Relaxed crystal structures

RbSbS2 (P-1), relaxed in PBE:
{"group": "P-1", "cell": {"a": 6.687, "b": 6.708, "c": 12.284, "alpha": 98.56, "beta": 100.6, "gamma": 103.84}, "sites": [["Rb", "2i", 0.0635, 0.3223, 0.1519], ["Rb", "2i", 0.4048, 0.7236, 0.5857], ["Sb", "2i", 0.0854, 0.1829, 0.6503], ["Sb", "2i", 0.4989, 0.7951, 0.0912], ["S", "2i", 0.067, 0.1947, 0.4088], ["S", "2i", 0.1249, 0.1986, 0.8735], ["S", "2i", 0.4683, 0.232, 0.6789], ["S", "2i", 0.4801, 0.8313, 0.8698]]}
